Relaxed structures: Pm-3m RuAl(111) on P-3m1 SnS2(0001)

3 cells of RuAl(111) on 4 of SnS2(0001), with [11-2] along [11-20]; the film is strained by +0.4% and +0.4% in the plane and −0.1% along its normal. The learned potential PET-MAD placed the film on the substrate, for up to three pairs of terminations. DFT then relaxed up to 6 Å on each side of the interface, with the rest of the substrate held and the rest of the film rigid, and the same atoms of each slab alone.

The strained slab of Pm-3m RuAl(111) alone (21 Al and 21 Ru atoms), relaxed in r2SCAN+rVV10:
42
Lattice="7.3279 0 0 -3.6639 6.3461 0 0 0 24" pbc="T T F"
Ru 3.548 0.332 6.605
Ru 0.436 2.129 6.605
Ru 3.55 3.929 6.604
Al 5.246 2.13 7.179
Al 1.144 4.498 7.179
Al -2.519 6.109 7.177
Ru 2.513 2.133 7.787
Ru 6.177 0.014 8.047
Ru -1.154 4.247 8.047
Al 0.038 2.131 9.012
Al 3.748 4.273 9.012
Al 0.085 6.334 9.012
Ru 1.297 0.026 9.776
Ru 4.94 2.13 9.777
Ru 1.297 4.233 9.777
Al 6.176 0.015 10.625
Al 2.511 2.129 10.616
Al -1.153 4.246 10.625
Ru 3.733 0.016 11.499
Ru 0.07 2.131 11.499
Ru 3.732 4.245 11.501
Al 1.289 0.014 12.359
Al 4.953 2.129 12.359
Al 1.289 4.245 12.359
Ru 6.176 0.013 13.209
Ru 2.512 2.129 13.209
Ru -1.152 4.244 13.209
Al 3.733 0.013 14.072
Al 0.069 2.129 14.072
Al 3.733 4.244 14.072
Ru 1.291 0.013 14.906
Ru 4.955 2.128 14.906
Ru 1.291 4.244 14.906
Al 6.178 0.015 15.765
Al 2.514 2.13 15.765
Al -1.15 4.245 15.765
Ru 3.736 0.014 16.669
Ru 0.072 2.129 16.669
Ru 3.736 4.244 16.669
Al 1.295 0.014 17.371
Al 4.959 2.13 17.371
Al 1.295 4.245 17.371

The interface (21 Al, 21 Ru, 32 S and 16 Sn atoms), relaxed in r2SCAN+rVV10:
90
Lattice="7.3279 0 0 -3.6639 6.3461 0 0 0 48" pbc="T T F"
S 1.834 1.06 7.242
S 5.498 1.06 7.242
S 0.002 4.234 7.242
S 3.666 4.234 7.242
Sn 0.002 0.003 8.707
Sn 3.666 0.003 8.707
Sn -1.83 3.176 8.707
Sn 1.834 3.176 8.707
S 0 2.118 10.17
S 3.664 2.118 10.17
S -1.832 5.291 10.17
S 1.832 5.291 10.17
S 1.832 1.058 13.167
S 5.496 1.058 13.167
S 0 4.231 13.167
S 3.664 4.231 13.167
Sn 0 0 14.631
Sn 3.664 0 14.631
Sn -1.832 3.173 14.631
Sn 1.832 3.173 14.631
S 0 2.115 16.095
S 3.664 2.115 16.095
S -1.832 5.288 16.095
S 1.832 5.288 16.095
S 1.832 1.058 19.095
S 5.496 1.058 19.095
S 0 4.231 19.095
S 3.664 4.231 19.095
Sn 0 0 20.559
Sn 3.664 0 20.559
Sn -1.832 3.173 20.559
Sn 1.832 3.173 20.559
S 0 2.115 22.023
S 3.664 2.115 22.023
S -1.832 5.288 22.023
S 1.832 5.288 22.023
S 5.402 0.854 24.916
S 2.049 1.04 24.914
S -0.108 4.388 24.912
S 3.662 4.21 25.047
Sn 0.09 0.084 26.316
Sn 5.545 3.03 26.311
Sn 1.698 3.168 26.315
Sn 0.006 6.323 26.602
S 3.332 2.031 28.364
S -1.6 5 28.365
S 1.956 5.582 28.363
S 0.006 2.085 29.342
Al 4.84 2.099 29.975
Al 1.261 4.24 29.974
Al -2.427 6.267 29.974
Ru 6.158 0.073 30.567
Ru 2.337 2.079 30.566
Ru -1.154 4.112 30.566
Al 3.668 4.205 31.605
Al 0.005 6.32 31.63
Al 0.005 2.089 31.792
Ru 4.869 2.097 32.389
Ru 1.242 4.218 32.388
Ru -2.433 6.298 32.389
Al 2.443 2.086 33.284
Al -1.211 4.202 33.283
Al 2.448 6.326 33.283
Ru 0.005 2.088 34.206
Ru 3.669 4.205 34.151
Ru 0.006 6.319 34.156
Al 4.883 2.093 34.982
Al 1.233 4.211 34.982
Al -2.434 6.313 34.981
Ru 2.449 2.092 35.882
Ru -1.215 4.207 35.882
Ru 2.449 6.323 35.882
Al 0.007 2.092 36.751
Al 3.671 4.207 36.751
Al 0.008 6.322 36.751
Ru 4.895 2.092 37.567
Ru 1.231 4.207 37.567
Ru -2.433 6.322 37.567
Al 2.451 2.092 38.402
Al -1.212 4.208 38.402
Al 2.451 6.323 38.402
Ru 0.008 2.09 39.371
Ru 3.672 4.206 39.371
Ru 0.008 6.321 39.371
Al 4.894 2.09 40.132
Al 1.23 4.205 40.132
Al -2.434 6.321 40.132
Ru 2.454 2.087 40.819
Ru -1.21 4.202 40.819
Ru 2.454 6.317 40.819

The strained slab of Pm-3m RuAl(111) alone (21 Al and 21 Ru atoms), relaxed in r2SCAN+rVV10:
42
Lattice="7.3279 0 0 -3.6639 6.3461 0 0 0 24" pbc="T T F"
Al 4.893 2.083 6.599
Al 1.225 4.203 6.599
Al -2.433 6.32 6.599
Ru 2.449 2.086 7.268
Ru -1.218 4.199 7.268
Ru 2.45 6.313 7.268
Al 0.006 2.084 8.2
Al 3.67 4.2 8.202
Al 0.006 6.315 8.199
Ru 4.891 2.083 9.041
Ru 1.227 4.2 9.041
Ru -2.436 6.315 9.042
Al 2.45 2.086 9.869
Al -1.215 4.201 9.869
Al 2.45 6.316 9.869
Ru 0.006 2.084 10.743
Ru 3.67 4.2 10.743
Ru 0.006 6.315 10.743
Al 4.891 2.084 11.586
Al 1.227 4.199 11.586
Al -2.437 6.315 11.586
Ru 2.449 2.085 12.468
Ru -1.215 4.2 12.468
Ru 2.449 6.315 12.468
Al 0.007 2.084 13.337
Al 3.671 4.2 13.337
Al 0.007 6.315 13.337
Ru 4.895 2.084 14.153
Ru 1.231 4.2 14.153
Ru -2.433 6.315 14.153
Al 2.451 2.085 14.988
Al -1.213 4.2 14.988
Al 2.451 6.316 14.988
Ru 0.007 2.083 15.958
Ru 3.671 4.199 15.958
Ru 0.007 6.314 15.958
Al 4.894 2.082 16.718
Al 1.23 4.198 16.718
Al -2.434 6.313 16.718
Ru 2.454 2.079 17.405
Ru -1.21 4.195 17.405
Ru 2.454 6.31 17.405
